Relaxed structures from a DFT study of these cases:
- the reaction Zr* + F* + C2H6(g) → Zr(C2H5)* + HF(g) at a top Zr atom (originally bonded to 6 F) on β-ZrF4(-111)
- the etch reaction ZrF4(s) + C2H6(g) → ZrF3(C2H5)(g) + HF(g) of bulk ZrF4 (C2/c)
- the reaction Zr* + 4 F* + C2H6(g) → Zr vacancy + ZrF3(C2H5)(g) + HF(g) at a top Zr atom (originally bonded to 6 F) on β-ZrF4(-111)
- the reaction Zr* + F* + Zn(C2H5)2(g) → Zr(C2H5)* + ZnF(C2H5)(g) at a top Zr atom (originally bonded to 6 F) on β-ZrF4(-111)
- the reaction Zr* + 4 F* → Zr vacancy + ZrF4(g) at a top Zr atom (originally bonded to 6 F) on β-ZrF4(-111)
- the reaction Zr(C2H5)* + 3 F* → Zr vacancy + ZrF3(C2H5)(g) at a top Zr atom (originally bonded to 6 F) on β-ZrF4(-111)
- a top Zr atom (originally bonded to 6 F) carrying 1 C2H5 (the surface has 1 F fewer) on β-ZrF4(-111)
- the reaction Zr* + 4 F* + Zn(C2H5)2(g) → Zr vacancy + ZrF3(C2H5)(g) + ZnF(C2H5)(g) at a top Zr atom (originally bonded to 6 F) on β-ZrF4(-111)

They can include metastable forms and reference structures, such as a clean host or a free molecule. Learned potentials proposed many of the starting structures, and made any amorphous part.

A slab (104 F and 26 Zr atoms), relaxed in r2SCAN+rVV10 with the first 40 atoms held:
130
Lattice="12.5928 0 0 -5.6259 14.2797 0 0 0 30" pbc="T T F"
F 6.562 5.092 6
F 6.148 13.282 6.018
F -0.37 8.184 6.238
F 1.135 10.67 6.421
F 6.27 8.835 6.526
F -0.159 4.394 6.559
F 0.443 13.901 6.705
F 3.51 0.959 6.776
F 0.489 1.557 6.794
F 4.364 11.042 6.801
F -3.847 11.376 6.829
F 8.179 2.036 6.931
F 2.119 6.652 6.933
F -2.265 6.295 7.135
F 5.268 2.695 7.272
Zr 12.093 0.12 7.498
Zr 0.02 9.569 7.461
F -1.667 10.677 7.642
F 10.385 1.208 7.726
Zr 5.885 4.556 7.659
F 4.163 5.598 7.713
Zr 5.387 9.849 7.846
Zr 4.942 0.502 7.925
Zr -1.109 5.087 8.024
F 9.955 3.728 8.215
F 3.912 8.376 8.154
F -2.123 13.208 8.306
F -4.617 13.315 8.34
F 6.993 10.913 8.529
F 7.528 3.866 8.616
F 1.436 8.527 8.563
Zr -3.421 11.593 8.655
F 5.202 13.104 8.728
Zr 8.681 2.07 8.759
F 0.542 6.084 8.799
Zr 2.582 6.747 8.757
F -1.248 8.412 8.835
F 6.688 1.378 8.873
F 6.454 6.139 8.859
F 0.396 10.797 9.154
F 6.248 8.563 9.35
F -0.272 3.692 9.417
F 4.703 3.968 9.434
F -3.409 9.608 9.414
F 0.104 13.358 9.371
F 8.844 0.111 9.494
F -0.352 0.908 9.517
F 4.455 10.837 9.569
F 4.072 1.514 9.655
F 2.491 4.859 9.837
F -1.975 6.106 9.768
F 1.734 2.195 9.875
F 4.344 6.799 10.032
F 8.291 7.292 10.246
F -1.732 11.553 10.179
F 2.21 12.132 10.166
F 10.321 2.26 10.251
Zr -2.401 8.029 10.435
Zr 4.129 12.712 10.369
F -4.252 12.071 10.617
Zr 6.283 7.05 10.724
F 7.875 2.488 10.816
Zr 3.316 3.127 10.758
F 1.904 7.306 10.814
Zr 0.2 11.922 10.812
Zr -0.236 2.354 10.941
F -0.484 8.002 11.105
F 6.001 12.964 11.12
F 6.73 5.07 11.235
F 5.334 2.954 11.414
F 0.91 9.943 11.433
F 5.781 8.949 11.658
F 0.629 0.601 11.827
F -0.251 13.76 11.75
F 1.348 3.315 11.87
F -1.088 4.128 11.878
F -2.532 9.414 11.862
F 3.701 14.01 11.927
F 4.067 11.361 11.993
F -2.578 6.777 12.167
F 3.21 8.956 12.208
F -2.859 13.551 12.25
F 3.421 1.691 12.291
F 5.018 6.674 12.3
Zr 7.012 3.228 12.466
F 3.528 4.558 12.46
Zr 1.074 8.169 12.479
F -0.882 11.384 12.504
F 1.552 12.095 12.521
Zr -4.912 12.88 12.491
F 11.157 1.711 12.588
F 7.377 7.271 12.611
F 8.694 4.363 12.714
F -0.003 6.385 12.838
F 6.355 11.208 12.969
Zr 4.782 9.812 13.191
F -3.75 11.22 13.152
F 5.952 1.605 13.327
F 8.403 1.943 13.446
Zr -1.853 5.282 13.446
Zr 4.292 0.081 13.455
F 2.345 6.776 13.503
F -0.672 8.858 13.548
F 5.774 13.575 13.553
F 5.788 4.366 13.674
Zr 9.934 0.614 13.813
Zr 4.158 5.874 13.954
F 1.643 9.648 13.957
Zr -2.036 10.449 13.977
F -3.328 8.716 14.144
F -4.466 13.535 14.216
F 10.623 3.581 14.34
F 4.26 8.079 14.292
F 6.449 9.179 14.356
F -1.969 12.613 14.358
F 0.386 13.429 14.378
F 2.993 13.431 14.386
F 3.702 10.928 14.503
F 8.952 6.005 14.551
Zr 1.635 11.733 14.566
Zr 7.707 7.566 14.684
F 3.767 1.099 14.942
F 5.988 6.442 14.912
F -1.142 6.066 15.017
F -0.191 10.951 14.974
F 3.535 5.063 15.527
F 10.329 1 15.601
F -2.594 10.445 15.776
F 1.971 11.878 16.409
F 7.815 7.858 16.534

A slab (104 F and 26 Zr atoms), relaxed in r2SCAN+rVV10 with the first 40 atoms held:
130
Lattice="12.5928 0 0 -5.6259 14.2797 0 0 0 30" pbc="T T F"
F 6.562 5.092 6
F 6.148 13.282 6.018
F -0.37 8.184 6.238
F 1.135 10.67 6.421
F 6.27 8.835 6.526
F -0.159 4.394 6.559
F 0.443 13.901 6.705
F 3.51 0.959 6.776
F 0.489 1.557 6.794
F 4.364 11.042 6.801
F -3.847 11.376 6.829
F 8.179 2.036 6.931
F 2.119 6.652 6.933
F -2.265 6.295 7.135
F 5.268 2.695 7.272
Zr 12.093 0.12 7.498
Zr 0.02 9.569 7.461
F -1.667 10.677 7.642
F 10.385 1.208 7.726
Zr 5.885 4.556 7.659
F 4.163 5.598 7.713
Zr 5.387 9.849 7.846
Zr 4.942 0.502 7.925
Zr -1.109 5.087 8.024
F 9.955 3.728 8.215
F 3.912 8.376 8.154
F -2.123 13.208 8.306
F -4.617 13.315 8.34
F 6.993 10.913 8.529
F 7.528 3.866 8.616
F 1.436 8.527 8.563
Zr -3.421 11.593 8.655
F 5.202 13.104 8.728
Zr 8.681 2.07 8.759
F 0.542 6.084 8.799
Zr 2.582 6.747 8.757
F -1.248 8.412 8.835
F 6.688 1.378 8.873
F 6.454 6.139 8.859
F 0.396 10.797 9.154
F -0.217 3.545 9.275
F 6.253 8.569 9.331
F 8.792 0.069 9.448
F -3.422 9.626 9.413
F 0.076 13.387 9.4
F -0.151 0.97 9.51
F 4.89 4.048 9.492
F 4.413 10.833 9.534
F 3.926 1.638 9.582
F 2.576 4.816 9.736
F -1.976 6.158 9.658
F 4.343 6.791 10.059
F 8.29 7.283 10.107
F 10.278 1.998 10.175
F -1.749 11.546 10.167
F 2.179 12.123 10.196
Zr -2.424 8.019 10.406
Zr 4.106 12.686 10.372
F -4.249 12.148 10.62
F 1.633 2.6 10.731
Zr 6.29 7.078 10.711
Zr 3.554 3.249 10.807
F 1.89 7.269 10.818
Zr 0.172 11.915 10.824
Zr -0.445 2.392 10.974
F 7.869 2.543 11.007
F -1.61 4.196 11.123
F -0.484 7.934 11.134
F 5.974 12.945 11.13
F 6.828 5.11 11.355
F 0.932 9.933 11.394
F 5.465 3.02 11.483
F 5.725 8.96 11.607
F -0.357 13.714 11.776
F -2.57 9.358 11.869
F 3.621 13.991 11.927
F 0.355 0.69 11.986
F -2.542 6.666 11.992
F 4.112 11.323 11.974
F 3.189 8.953 12.237
F 3.515 1.82 12.341
F 3.314 4.652 12.329
F -3.006 13.772 12.336
F 5.073 6.673 12.356
F 7.499 7.323 12.425
F 9.076 4.161 12.548
Zr 1.077 8.216 12.472
F -0.903 11.272 12.468
F 1.503 12.086 12.542
Zr -4.961 12.918 12.525
F 10.81 1.902 12.616
F 0.101 3.661 12.569
Zr 7.082 3.416 12.685
Zr -1.655 5.006 13.013
F -3.751 11.245 13.041
F -0.113 6.365 13.052
F 6.338 11.204 13.108
Zr 4.831 9.746 13.253
F 5.951 1.637 13.394
Zr 4.295 0.153 13.506
F 2.262 6.8 13.458
F -0.699 8.831 13.54
F 5.691 13.637 13.535
F 8.34 2.065 13.727
F 5.322 4.248 13.681
Zr 9.802 0.591 13.831
Zr -2.128 10.391 13.942
Zr 4.086 5.913 14.003
F 1.585 9.638 13.964
F 7.543 5.03 14.062
F 9.14 8.689 14.143
F 6.479 8.862 14.204
F -1.975 12.62 14.245
F -4.591 13.374 14.319
F 9.729 6.2 14.366
F 4.122 8.107 14.357
F 0.358 13.435 14.42
F 2.914 13.409 14.449
Zr 7.847 7.103 14.491
F 3.656 10.904 14.463
F 10.994 3.946 14.575
Zr 1.568 11.7 14.587
F 5.828 6.467 14.948
F 3.687 1.078 15.021
F -0.265 10.933 14.956
F 3.261 5.19 15.524
F 10.332 1.083 15.556
F -2.678 10.49 15.733
F 7.981 7.339 16.344
F 1.925 11.792 16.429

A molecule (2 C, 3 F, 5 H and 1 Zr atoms), relaxed in r2SCAN+rVV10:
11
pbc="F F F"
Zr 1.593 -0.272 0.017
F 2.023 1.46 0.685
F 1.729 -0.415 -1.88
F 2.531 -1.661 0.923
C -0.553 -0.515 0.441
C -1.275 0.615 -0.305
H -0.738 -0.461 1.52
H -0.903 -1.499 0.107
H -1.11 0.56 -1.384
H -0.939 1.601 0.028
H -2.358 0.585 -0.152

A slab (104 F and 26 Zr atoms), relaxed in r2SCAN+rVV10 with the first 40 atoms held:
130
Lattice="12.5928 0 0 -5.6259 14.2797 0 0 0 30" pbc="T T F"
F 6.562 5.092 6
F 6.148 13.282 6.018
F -0.37 8.184 6.238
F 1.135 10.67 6.421
F 6.27 8.835 6.526
F -0.159 4.394 6.559
F 0.443 13.901 6.705
F 3.51 0.959 6.776
F 0.489 1.557 6.794
F 4.364 11.042 6.801
F -3.847 11.376 6.829
F 8.179 2.036 6.931
F 2.119 6.652 6.933
F -2.265 6.295 7.135
F 5.268 2.695 7.272
Zr 12.093 0.12 7.498
Zr 0.02 9.569 7.461
F -1.667 10.677 7.642
F 10.385 1.208 7.726
Zr 5.885 4.556 7.659
F 4.163 5.598 7.713
Zr 5.387 9.849 7.846
Zr 4.942 0.502 7.925
Zr -1.109 5.087 8.024
F 9.955 3.728 8.215
F 3.912 8.376 8.154
F -2.123 13.208 8.306
F -4.617 13.315 8.34
F 6.993 10.913 8.529
F 7.528 3.866 8.616
F 1.436 8.527 8.563
Zr -3.421 11.593 8.655
F 5.202 13.104 8.728
Zr 8.681 2.07 8.759
F 0.542 6.084 8.799
Zr 2.582 6.747 8.757
F -1.248 8.412 8.835
F 6.688 1.378 8.873
F 6.454 6.139 8.859
F 0.396 10.797 9.154
F -0.223 3.574 9.279
F 6.278 8.571 9.315
F 4.739 3.983 9.441
F -3.426 9.614 9.393
F 0.099 13.361 9.372
F 8.843 0.108 9.485
F 12.26 0.836 9.521
F 4.428 10.826 9.546
F 4.133 1.532 9.675
F 2.49 4.831 9.768
F -1.943 6.093 9.776
F 1.779 2.146 9.882
F 4.34 6.801 10.064
F 8.312 7.262 10.089
F 10.343 2.233 10.239
F -1.74 11.551 10.168
F 2.199 12.135 10.176
Zr -2.426 8.039 10.398
Zr 4.127 12.687 10.369
F -4.245 12.079 10.622
Zr 6.287 7.092 10.695
Zr 3.36 3.148 10.769
F 1.884 7.298 10.808
Zr 0.182 11.932 10.812
Zr -0.178 2.312 10.88
F 7.825 2.547 10.938
F 6.002 12.898 11.127
F -0.494 7.907 11.151
F 6.812 5.131 11.309
F 0.886 9.946 11.397
F 5.357 3.096 11.489
F -0.888 4.203 11.616
F 5.715 9.003 11.578
F -2.518 9.418 11.823
F -0.263 13.765 11.755
F 0.578 0.582 11.851
F 1.383 3.247 11.873
F 3.703 14.043 11.897
F 4.103 11.343 11.986
F -2.626 6.831 12.096
F 3.178 8.97 12.195
F 3.488 1.709 12.301
F 9.199 4.241 12.325
F 3.418 4.693 12.3
F -2.894 13.596 12.287
F 5.104 6.731 12.366
F 7.491 7.394 12.396
Zr 1.088 8.227 12.463
F -0.905 11.364 12.493
F 1.538 12.092 12.517
Zr -4.929 12.858 12.515
F 11.152 1.867 12.617
Zr 7.028 3.407 12.593
Zr -1.801 5.206 13.114
F -0.139 6.405 13.112
F -3.749 11.21 13.11
F 6.344 11.193 13.111
Zr 4.812 9.745 13.231
F 6.068 1.685 13.32
F 2.261 6.801 13.424
Zr 4.302 0.084 13.465
F -0.688 8.861 13.548
F 5.766 13.642 13.509
F 8.494 2.166 13.574
F 5.367 4.236 13.736
Zr 9.909 0.659 13.756
F 7.612 5.091 13.897
Zr 4.081 5.869 13.941
F 1.619 9.662 13.94
Zr -2.081 10.402 13.968
F 9.139 8.706 14.116
F 6.471 8.885 14.208
F 4.119 8.122 14.322
F -1.973 12.614 14.342
F -4.508 13.458 14.262
F 0.394 13.457 14.372
F 2.988 13.48 14.373
F -1.349 3.983 14.482
Zr 7.778 7.169 14.477
F 3.685 10.932 14.47
F 9.694 6.241 14.551
Zr 1.634 11.747 14.562
F 5.828 6.456 14.914
F -0.193 10.969 14.944
F 3.819 1.119 14.952
F 10.381 1.155 15.499
F 3.253 5.223 15.498
F -2.564 10.403 15.779
F 7.892 7.435 16.327
F 1.973 11.91 16.402

A slab (104 F and 26 Zr atoms), relaxed in r2SCAN+rVV10 with the first 40 atoms held:
130
Lattice="12.5928 0 0 -5.6259 14.2797 0 0 0 30" pbc="T T F"
F 6.562 5.092 6
F 6.148 13.282 6.018
F -0.37 8.184 6.238
F 1.135 10.67 6.421
F 6.27 8.835 6.526
F -0.159 4.394 6.559
F 0.443 13.901 6.705
F 3.51 0.959 6.776
F 0.489 1.557 6.794
F 4.364 11.042 6.801
F -3.847 11.376 6.829
F 8.179 2.036 6.931
F 2.119 6.652 6.933
F -2.265 6.295 7.135
F 5.268 2.695 7.272
Zr 12.093 0.12 7.498
Zr 0.02 9.569 7.461
F -1.667 10.677 7.642
F 10.385 1.208 7.726
Zr 5.885 4.556 7.659
F 4.163 5.598 7.713
Zr 5.387 9.849 7.846
Zr 4.942 0.502 7.925
Zr -1.109 5.087 8.024
F 9.955 3.728 8.215
F 3.912 8.376 8.154
F -2.123 13.208 8.306
F -4.617 13.315 8.34
F 6.993 10.913 8.529
F 7.528 3.866 8.616
F 1.436 8.527 8.563
Zr -3.421 11.593 8.655
F 5.202 13.104 8.728
Zr 8.681 2.07 8.759
F 0.542 6.084 8.799
Zr 2.582 6.747 8.757
F -1.248 8.412 8.835
F 6.688 1.378 8.873
F 6.454 6.139 8.859
F 0.396 10.797 9.154
F 6.248 8.563 9.35
F -0.271 3.691 9.415
F 4.703 3.968 9.434
F -3.408 9.608 9.416
F 0.105 13.358 9.37
F 8.844 0.111 9.495
F -0.352 0.906 9.516
F 4.456 10.837 9.569
F 4.072 1.513 9.654
F 2.491 4.859 9.838
F -1.975 6.106 9.768
F 1.735 2.195 9.872
F 4.344 6.8 10.031
F 10.322 2.26 10.249
F 8.291 7.292 10.248
F -1.731 11.553 10.179
F 2.211 12.131 10.166
Zr -2.4 8.028 10.436
Zr 4.13 12.713 10.37
F -4.252 12.071 10.617
Zr 6.283 7.05 10.724
F 7.876 2.49 10.815
Zr 3.316 3.127 10.758
F 1.904 7.306 10.815
Zr 0.2 11.923 10.812
Zr -0.234 2.353 10.939
F -0.483 8.001 11.106
F 6.001 12.965 11.121
F 6.725 5.069 11.233
F 5.334 2.951 11.413
F 0.91 9.944 11.434
F 5.784 8.95 11.659
F 0.632 0.6 11.825
F -0.25 13.761 11.75
F 1.348 3.314 11.869
F -1.087 4.127 11.876
F -2.531 9.414 11.863
F 3.702 14.01 11.928
F 4.068 11.361 11.993
F -2.575 6.775 12.169
F 3.211 8.957 12.208
F -2.857 13.55 12.249
F 3.42 1.69 12.289
F 5.017 6.675 12.3
Zr 7.01 3.227 12.465
F 3.528 4.557 12.46
Zr 1.074 8.17 12.48
F -0.882 11.385 12.504
F 1.553 12.096 12.521
Zr -4.91 12.881 12.491
F 11.16 1.707 12.582
F 7.378 7.268 12.612
F 8.686 4.367 12.716
F -0.006 6.389 12.844
F 6.355 11.209 12.97
Zr 4.783 9.812 13.192
F -3.749 11.22 13.153
F 5.95 1.605 13.328
F 8.401 1.94 13.44
Zr -1.852 5.275 13.446
Zr 4.292 0.082 13.455
F 2.346 6.776 13.502
F -0.672 8.859 13.551
F 5.775 13.578 13.556
F 5.785 4.365 13.673
Zr 9.936 0.619 13.814
Zr 4.158 5.873 13.953
F 1.644 9.649 13.957
Zr -2.034 10.45 13.978
F -3.328 8.719 14.146
F -4.463 13.538 14.215
F 10.609 3.565 14.324
F 4.262 8.079 14.292
F 6.451 9.179 14.356
F -1.967 12.614 14.359
F 0.387 13.43 14.378
F 2.996 13.433 14.388
F 3.703 10.928 14.504
F 8.964 6.011 14.553
Zr 1.637 11.736 14.566
Zr 7.708 7.566 14.683
F 3.767 1.104 14.94
F 5.991 6.441 14.908
F -1.126 6.019 15.029
F -0.189 10.953 14.973
F 3.539 5.071 15.532
F 10.324 1.017 15.6
F -2.591 10.447 15.777
F 1.971 11.882 16.409
F 7.809 7.85 16.536

A slab (104 F and 26 Zr atoms), relaxed in r2SCAN+rVV10 with the first 40 atoms held:
130
Lattice="12.5928 0 0 -5.6259 14.2797 0 0 0 30" pbc="T T F"
F 6.562 5.092 6
F 6.148 13.282 6.018
F -0.37 8.184 6.238
F 1.135 10.67 6.421
F 6.27 8.835 6.526
F -0.159 4.394 6.559
F 0.443 13.901 6.705
F 3.51 0.959 6.776
F 0.489 1.557 6.794
F 4.364 11.042 6.801
F -3.847 11.376 6.829
F 8.179 2.036 6.931
F 2.119 6.652 6.933
F -2.265 6.295 7.135
F 5.268 2.695 7.272
Zr 12.093 0.12 7.498
Zr 0.02 9.569 7.461
F -1.667 10.677 7.642
F 10.385 1.208 7.726
Zr 5.885 4.556 7.659
F 4.163 5.598 7.713
Zr 5.387 9.849 7.846
Zr 4.942 0.502 7.925
Zr -1.109 5.087 8.024
F 9.955 3.728 8.215
F 3.912 8.376 8.154
F -2.123 13.208 8.306
F -4.617 13.315 8.34
F 6.993 10.913 8.529
F 7.528 3.866 8.616
F 1.436 8.527 8.563
Zr -3.421 11.593 8.655
F 5.202 13.104 8.728
Zr 8.681 2.07 8.759
F 0.542 6.084 8.799
Zr 2.582 6.747 8.757
F -1.248 8.412 8.835
F 6.688 1.378 8.873
F 6.454 6.139 8.859
F 0.396 10.797 9.154
F -0.217 3.545 9.275
F 6.253 8.569 9.331
F 8.792 0.069 9.448
F -3.422 9.626 9.413
F 0.076 13.388 9.4
F -0.151 0.97 9.51
F 4.89 4.049 9.492
F 4.413 10.833 9.534
F 3.927 1.638 9.583
F 2.576 4.816 9.736
F -1.976 6.158 9.658
F 4.343 6.792 10.059
F 8.291 7.283 10.107
F 10.278 1.998 10.175
F -1.749 11.546 10.167
F 2.179 12.123 10.196
Zr -2.424 8.019 10.406
Zr 4.106 12.686 10.372
F -4.249 12.148 10.62
F 1.634 2.6 10.73
Zr 6.29 7.078 10.711
Zr 3.554 3.249 10.807
F 1.89 7.269 10.818
Zr 0.172 11.915 10.824
Zr -0.445 2.392 10.974
F 7.869 2.543 11.008
F -1.611 4.196 11.123
F -0.484 7.935 11.134
F 5.974 12.945 11.13
F 6.828 5.11 11.356
F 0.933 9.933 11.394
F 5.465 3.02 11.483
F 5.725 8.96 11.607
F -0.358 13.713 11.776
F -2.571 9.357 11.87
F 3.622 13.991 11.926
F 0.355 0.69 11.986
F -2.542 6.666 11.992
F 4.112 11.323 11.974
F 3.189 8.952 12.237
F 3.515 1.821 12.342
F 3.315 4.653 12.329
F -3.006 13.773 12.335
F 5.073 6.672 12.356
F 7.499 7.323 12.425
F 9.076 4.161 12.549
Zr 1.077 8.217 12.472
F -0.903 11.27 12.468
F 1.504 12.086 12.542
Zr -4.961 12.918 12.525
F 10.81 1.902 12.616
F 0.102 3.662 12.569
Zr 7.082 3.416 12.685
Zr -1.654 5.006 13.013
F -3.751 11.245 13.04
F -0.113 6.365 13.052
F 6.338 11.204 13.108
Zr 4.831 9.747 13.253
F 5.95 1.637 13.394
Zr 4.295 0.154 13.506
F 2.262 6.801 13.458
F -0.699 8.831 13.54
F 5.691 13.637 13.535
F 8.339 2.065 13.727
F 5.322 4.248 13.681
Zr 9.802 0.591 13.831
Zr -2.128 10.391 13.942
Zr 4.086 5.914 14.003
F 1.585 9.639 13.964
F 7.543 5.03 14.062
F 9.14 8.689 14.144
F 6.479 8.862 14.205
F -1.975 12.62 14.243
F -4.591 13.374 14.319
F 9.729 6.2 14.366
F 4.122 8.107 14.357
F 0.358 13.435 14.42
F 2.914 13.409 14.449
Zr 7.847 7.103 14.491
F 3.656 10.904 14.463
F 10.995 3.946 14.574
Zr 1.568 11.701 14.587
F 5.828 6.467 14.948
F 3.688 1.076 15.022
F -0.265 10.933 14.956
F 3.261 5.19 15.525
F 10.332 1.083 15.556
F -2.68 10.494 15.733
F 7.981 7.338 16.344
F 1.925 11.793 16.429

A slab (104 F and 26 Zr atoms), relaxed in r2SCAN+rVV10 with the first 40 atoms held:
130
Lattice="12.5928 0 0 -5.6259 14.2797 0 0 0 30" pbc="T T F"
F 6.562 5.092 6
F 6.148 13.282 6.018
F -0.37 8.184 6.238
F 1.135 10.67 6.421
F 6.27 8.835 6.526
F -0.159 4.394 6.559
F 0.443 13.901 6.705
F 3.51 0.959 6.776
F 0.489 1.557 6.794
F 4.364 11.042 6.801
F -3.847 11.376 6.829
F 8.179 2.036 6.931
F 2.119 6.652 6.933
F -2.265 6.295 7.135
F 5.268 2.695 7.272
Zr 12.093 0.12 7.498
Zr 0.02 9.569 7.461
F -1.667 10.677 7.642
F 10.385 1.208 7.726
Zr 5.885 4.556 7.659
F 4.163 5.598 7.713
Zr 5.387 9.849 7.846
Zr 4.942 0.502 7.925
Zr -1.109 5.087 8.024
F 9.955 3.728 8.215
F 3.912 8.376 8.154
F -2.123 13.208 8.306
F -4.617 13.315 8.34
F 6.993 10.913 8.529
F 7.528 3.866 8.616
F 1.436 8.527 8.563
Zr -3.421 11.593 8.655
F 5.202 13.104 8.728
Zr 8.681 2.07 8.759
F 0.542 6.084 8.799
Zr 2.582 6.747 8.757
F -1.248 8.412 8.835
F 6.688 1.378 8.873
F 6.454 6.139 8.859
F 0.396 10.797 9.154
F 6.195 8.552 9.39
F -3.413 9.624 9.4
F 0.09 13.371 9.354
F 8.84 0.108 9.482
F -0.147 1.024 9.474
F -0.35 3.657 9.458
F 3.908 1.718 9.599
F 5.004 4.014 9.585
F 4.447 10.852 9.566
F 2.61 4.783 9.656
F -1.971 6.094 9.761
F 4.333 6.755 10.085
F 8.268 7.331 10.215
F -1.74 11.559 10.172
F 2.196 12.156 10.167
F 10.292 2.151 10.258
Zr -2.422 8.026 10.426
Zr 4.118 12.718 10.376
F -4.245 12.119 10.606
F 7.891 2.461 10.763
Zr 6.271 7.003 10.778
F 1.897 7.287 10.789
Zr 0.193 11.917 10.811
Zr 3.575 3.343 10.879
Zr -0.427 2.309 11.015
F 1.571 2.798 10.973
F -0.487 8.035 11.086
F 6 13.035 11.098
F 7.044 5.121 11.275
F 0.929 9.982 11.394
F 5.663 8.844 11.686
F -0.3 13.733 11.707
F -2.562 9.409 11.849
F 0.502 0.659 11.923
F 5.31 3.569 11.94
F -0.734 4.076 12.005
F 4.068 11.406 11.989
F 3.691 14.013 11.951
F -2.558 6.79 12.124
F 3.594 1.772 12.246
F 3.162 9.025 12.189
F 3.085 4.689 12.327
F -2.917 13.696 12.268
F 5.063 6.411 12.406
Zr 1.068 8.222 12.448
Zr 7.264 3.29 12.542
F 9.15 4.209 12.521
F -0.883 11.344 12.488
F 1.533 12.119 12.537
Zr -4.91 12.885 12.493
F 7.391 7.343 12.578
F 11.017 1.749 12.67
F -0.006 6.391 12.803
F 6.388 11.192 12.876
F 6.09 1.564 13.094
F -3.729 11.244 13.087
Zr 4.777 9.844 13.196
Zr 4.348 0.131 13.438
Zr -1.764 5.368 13.477
F 2.252 6.913 13.499
F -0.68 8.871 13.521
F 5.762 13.514 13.549
F 8.507 1.937 13.581
Zr 9.92 0.515 13.907
F 1.602 9.69 13.953
Zr -2.065 10.441 13.968
F 6.945 4.263 14.127
Zr 3.982 5.943 14.165
F -3.343 8.715 14.165
F 4.251 8.236 14.27
F 6.488 9.196 14.33
F -1.952 12.653 14.275
F -4.506 13.466 14.25
F 8.943 5.984 14.406
F 0.387 13.454 14.385
F 10.944 3.747 14.482
F 4.285 4.123 14.55
F 3.67 10.98 14.48
F 2.945 13.419 14.478
Zr 1.586 11.715 14.586
Zr 7.677 7.522 14.669
F 3.839 1.143 14.926
F 5.931 6.47 14.884
F -1.243 6.39 14.989
F -0.251 10.954 14.994
F 10.454 0.976 15.637
F -2.693 10.556 15.736
F 3.267 6.28 15.873
F 1.924 11.836 16.428
F 7.858 7.778 16.517

A slab (104 F and 26 Zr atoms), relaxed in r2SCAN+rVV10 with the first 40 atoms held:
130
Lattice="12.5928 0 0 -5.6259 14.2797 0 0 0 30" pbc="T T F"
F 6.562 5.092 6
F 6.148 13.282 6.018
F -0.37 8.184 6.238
F 1.135 10.67 6.421
F 6.27 8.835 6.526
F -0.159 4.394 6.559
F 0.443 13.901 6.705
F 3.51 0.959 6.776
F 0.489 1.557 6.794
F 4.364 11.042 6.801
F -3.847 11.376 6.829
F 8.179 2.036 6.931
F 2.119 6.652 6.933
F -2.265 6.295 7.135
F 5.268 2.695 7.272
Zr 12.093 0.12 7.498
Zr 0.02 9.569 7.461
F -1.667 10.677 7.642
F 10.385 1.208 7.726
Zr 5.885 4.556 7.659
F 4.163 5.598 7.713
Zr 5.387 9.849 7.846
Zr 4.942 0.502 7.925
Zr -1.109 5.087 8.024
F 9.955 3.728 8.215
F 3.912 8.376 8.154
F -2.123 13.208 8.306
F -4.617 13.315 8.34
F 6.993 10.913 8.529
F 7.528 3.866 8.616
F 1.436 8.527 8.563
Zr -3.421 11.593 8.655
F 5.202 13.104 8.728
Zr 8.681 2.07 8.759
F 0.542 6.084 8.799
Zr 2.582 6.747 8.757
F -1.248 8.412 8.835
F 6.688 1.378 8.873
F 6.454 6.139 8.859
F 0.396 10.797 9.154
F 6.329 8.587 9.294
F -3.422 9.604 9.385
F 0.058 13.403 9.418
F 8.817 0.08 9.453
F -0.075 1.01 9.47
F -0.366 3.634 9.463
F 4.386 10.792 9.518
F 3.862 1.664 9.553
F 4.979 4.019 9.561
F 2.643 4.795 9.733
F -1.92 6.049 9.78
F 8.344 7.201 10.028
F 4.35 6.822 10.07
F 10.331 2.041 10.237
F -1.761 11.545 10.175
F 2.15 12.13 10.188
Zr 4.087 12.646 10.335
Zr -2.43 7.999 10.395
F -4.276 12.086 10.6
Zr 6.314 7.126 10.686
F 7.996 2.79 10.755
F 1.877 7.259 10.8
Zr 0.146 11.922 10.844
Zr 3.637 3.222 10.856
Zr -0.416 2.262 11.006
F 1.583 2.8 10.974
F 5.963 12.922 11.114
F -0.499 7.816 11.16
F 6.851 5.194 11.262
F 0.843 9.911 11.391
F 5.576 9.033 11.512
F 5.54 2.918 11.618
F -2.505 9.375 11.79
F -0.432 13.678 11.8
F 0.42 0.62 11.946
F 4.054 11.301 11.943
F 3.653 13.878 11.88
F -0.619 4.107 11.987
F -2.619 6.723 12.101
F 3.108 8.955 12.205
F 3.471 1.733 12.259
F 7.514 7.693 12.288
F -3.049 13.638 12.344
F 3.381 4.643 12.354
F 5.152 6.754 12.383
Zr 1.065 8.206 12.467
F -0.909 11.301 12.517
Zr -4.984 12.821 12.528
F 9.38 4.066 12.562
F 1.495 12.056 12.558
F 10.961 1.856 12.68
Zr 7.243 3.537 12.672
F 8.198 1.604 12.89
F -3.787 11.167 13.038
F 6.283 11.19 13.066
F -0.1 6.436 13.22
Zr 4.75 9.757 13.198
Zr -1.75 5.267 13.338
F 2.298 6.776 13.397
F 7.689 5.518 13.549
F -0.723 8.845 13.527
Zr 4.202 0.09 13.578
F 5.452 4.382 13.628
F 5.63 13.643 13.552
F 5.637 1.42 13.674
Zr 9.696 0.561 13.759
Zr 4.133 5.925 13.987
F -3.446 8.75 14.043
F 1.57 9.601 13.975
Zr -2.116 10.41 13.994
F 6.423 8.963 14.216
F 4.11 8.117 14.331
F -4.67 13.269 14.33
Zr 7.756 7.329 14.445
F 3.628 10.911 14.437
F -2.062 12.504 14.359
F 7.611 3.26 14.518
F 0.277 13.297 14.499
F 2.874 13.388 14.489
Zr 1.532 11.664 14.619
F 9.728 6.338 14.653
F -1.193 4.16 14.75
F 3.173 0.935 14.907
F 5.86 6.505 14.977
F -0.269 10.846 15.038
F 10.01 1.444 15.381
F 3.296 5.184 15.494
F -2.667 10.348 15.793
F 7.936 7.546 16.296
F 1.959 11.705 16.448
